Relaxed structures: ZnSe/Si0.03125Ge0.96875 on GaAs(110)

Each layer is strained to the substrate's lattice, and an alloy is one quasirandom cell.

A superlattice of the two layers (Ge62Se32Si2Zn32), relaxed in r2SCAN:
128
Lattice="7.9917 0 0 0 11.302 0 0 0 31.9201" pbc="T T T"
Zn 3.994 5.627 0.939
Zn 7.99 5.628 0.942
Zn 3.994 11.279 0.941
Zn 7.99 11.28 0.933
Se 1.996 4.143 1.028
Se 5.993 4.143 1.028
Se 1.996 9.795 1.027
Se 5.992 9.795 1.027
Se 3.994 1.26 3.037
Se 7.99 1.258 3.034
Zn 1.995 2.657 3.003
Zn 5.993 2.657 3.004
Se 3.994 6.91 3.036
Se 7.99 6.911 3.038
Zn 1.996 8.309 3.003
Zn 5.992 8.308 3.003
Se 1.997 4.092 4.987
Se 5.993 4.092 4.987
Zn 3.995 5.5 5.022
Zn 7.991 5.5 5.022
Se 1.997 9.743 4.987
Se 5.993 9.743 4.987
Zn 3.995 11.151 5.021
Zn 7.991 11.152 5.022
Se 0 1.267 7.009
Se 3.995 1.269 7.004
Zn 1.997 2.678 6.979
Zn 5.994 2.678 6.979
Se 0 6.92 7.005
Se 3.995 6.92 7.006
Zn 1.997 8.33 6.979
Zn 5.994 8.33 6.979
Se 1.998 4.093 8.969
Se 5.995 4.093 8.969
Zn 0.001 5.502 8.991
Zn 3.996 5.501 8.993
Se 1.998 9.744 8.97
Se 5.994 9.744 8.97
Zn 0 11.154 9
Zn 3.996 11.153 8.99
Se 0.001 1.267 10.998
Se 3.997 1.268 10.982
Zn 2 2.676 10.954
Zn 5.994 2.676 10.954
Se 0.001 6.915 10.985
Se 3.997 6.913 10.989
Zn 2 8.322 10.952
Zn 5.994 8.322 10.952
Se 1.999 4.082 12.94
Se 5.997 4.082 12.94
Se 2.002 9.735 12.934
Se 5.994 9.735 12.934
Zn 0.002 5.482 12.968
Zn 3.998 5.486 12.978
Zn 0.002 11.123 12.971
Zn 3.998 11.133 12.96
Se 3.998 1.316 14.935
Se 0.001 6.972 14.938
Se 3.997 6.987 14.946
Se 0.002 1.294 14.986
Zn 2.008 2.802 15.036
Zn 5.987 2.802 15.036
Zn 1.991 8.468 15.042
Zn 6.003 8.468 15.042
Ge 2 4.288 16.904
Ge 5.994 4.288 16.905
Ge 1.956 9.97 16.906
Ge 6.038 9.97 16.906
Si 0.001 0.054 17.029
Ge 3.997 0.021 17.06
Ge 0.001 5.679 17.061
Ge 3.997 5.684 17.063
Ge 0.001 1.554 18.914
Ge 3.997 1.585 18.947
Ge 3.997 7.248 18.947
Ge 1.991 2.984 18.963
Ge 6.002 2.984 18.963
Ge 0.001 7.237 18.952
Ge 1.993 8.654 18.961
Ge 6.001 8.654 18.961
Ge 0 0.149 20.933
Ge 3.996 0.148 20.936
Ge 0 5.798 20.938
Ge 3.996 5.8 20.936
Ge 1.995 4.382 20.964
Ge 5.998 4.382 20.964
Ge 1.997 10.04 20.965
Ge 5.995 10.04 20.965
Ge 3.996 1.566 22.932
Ge 0 7.216 22.932
Ge 3.996 7.223 22.935
Ge 0 1.544 22.953
Ge 1.994 2.97 22.959
Ge 5.998 2.97 22.959
Ge 1.994 8.633 22.96
Ge 5.998 8.633 22.96
Si 0 0.154 24.916
Ge 3.996 0.151 24.924
Ge 1.998 4.391 24.948
Ge 5.993 4.391 24.948
Ge 0 5.802 24.925
Ge 3.996 5.802 24.923
Ge 1.968 10.067 24.945
Ge 6.023 10.067 24.945
Ge -0.001 1.54 26.877
Ge 3.995 1.563 26.915
Ge 1.992 2.967 26.937
Ge 5.999 2.967 26.937
Ge -0.001 7.216 26.916
Ge 3.995 7.227 26.905
Ge 1.992 8.635 26.936
Ge 5.999 8.635 26.936
Ge 3.995 0.17 28.916
Ge 7.991 0.17 28.902
Ge 1.995 4.409 28.925
Ge 5.995 4.409 28.925
Ge 3.995 5.822 28.903
Ge 7.991 5.822 28.916
Ge 1.997 10.062 28.931
Ge 5.993 10.062 28.931
Ge 1.998 2.854 30.82
Ge 5.991 2.854 30.82
Ge 1.997 8.502 30.821
Ge 5.992 8.502 30.821
Ge 3.995 1.459 30.986
Ge 7.99 1.46 30.974
Ge 3.995 7.104 30.98
Ge 7.99 7.109 30.987
